Relaxed point defects in LiGe2Te3 (C2/m)

Each is one defect in a periodic cell, named by the atoms that it adds and removes. Nearby atoms may have rearranged, and its site needn't be the most stable one. Unless it was free, the lattice is the bulk crystal's, which may come from another functional.

One Ge vacancy (Ge19Li10Te30), relaxed in r2SCAN+rVV10:
59
Lattice="9.5622 0 -7.4376 0 12.4383 0 -1.0125 -18.6574 15.1081" pbc="T T T"
Te 7.185 -0.02 -5.39
Li 8.392 -2.064 -3.664
Li 8.326 2.035 -3.655
Li 4.785 4.142 -3.704
Li 4.786 8.234 -3.705
Te 6.106 6.233 -1.975
Te 6.069 -2.225 -1.752
Te 2.413 4.02 -1.793
Te 2.434 8.373 -1.782
Te 6.05 2.151 -1.749
Ge 3.663 6.161 -1.153
Ge 7.282 -0.022 -1.098
Ge 0.003 8.234 0.011
Ge 7.244 -4.111 0.091
Ge 3.594 -2.175 0.09
Ge 3.432 2.185 0.108
Ge 7.223 4.017 0.089
Ge 0.073 0.004 1.228
Ge 7.212 -0.041 1.323
Ge 3.592 6.204 1.263
Te 1.2 -2.273 1.839
Te 4.858 -4.044 1.879
Te 1.197 2.213 1.871
Te 4.788 3.98 1.896
Te 8.411 -10.262 1.959
Te 8.455 -2.229 1.958
Te 8.409 -6.25 2.204
Te 4.79 -0.053 2.167
Te 1.204 6.232 2.156
Li 2.459 -4.245 3.815
Li 2.447 4.103 3.82
Li 6.103 -10.468 3.886
Li 6.107 -2.125 3.878
Te 7.352 -12.432 5.544
Te 3.768 -6.271 5.531
Te 0.15 -0.032 5.497
Te 0.145 -4.042 5.741
Te 0.101 3.99 5.742
Te 3.699 -10.261 5.819
Te 7.37 -3.995 5.839
Te 3.767 -2.239 5.804
Te 7.353 -8.488 5.86
Ge 4.964 -12.452 6.435
Ge 1.345 -6.26 6.375
Ge 8.485 -6.212 6.472
Ge 1.314 -10.331 7.606
Ge 4.963 -8.393 7.61
Ge 5.127 -4.033 7.59
Ge 1.333 -2.203 7.613
Ge 1.276 -6.241 8.797
Ge 4.892 -12.495 8.851
Te 6.145 -14.636 9.491
Te 6.122 -10.285 9.48
Te 2.486 -8.444 9.452
Te 2.507 -4.068 9.45
Te 2.449 -12.424 9.674
Li 0.164 -8.283 11.364
Li 0.227 -4.189 11.352
Te 1.373 -6.239 13.091
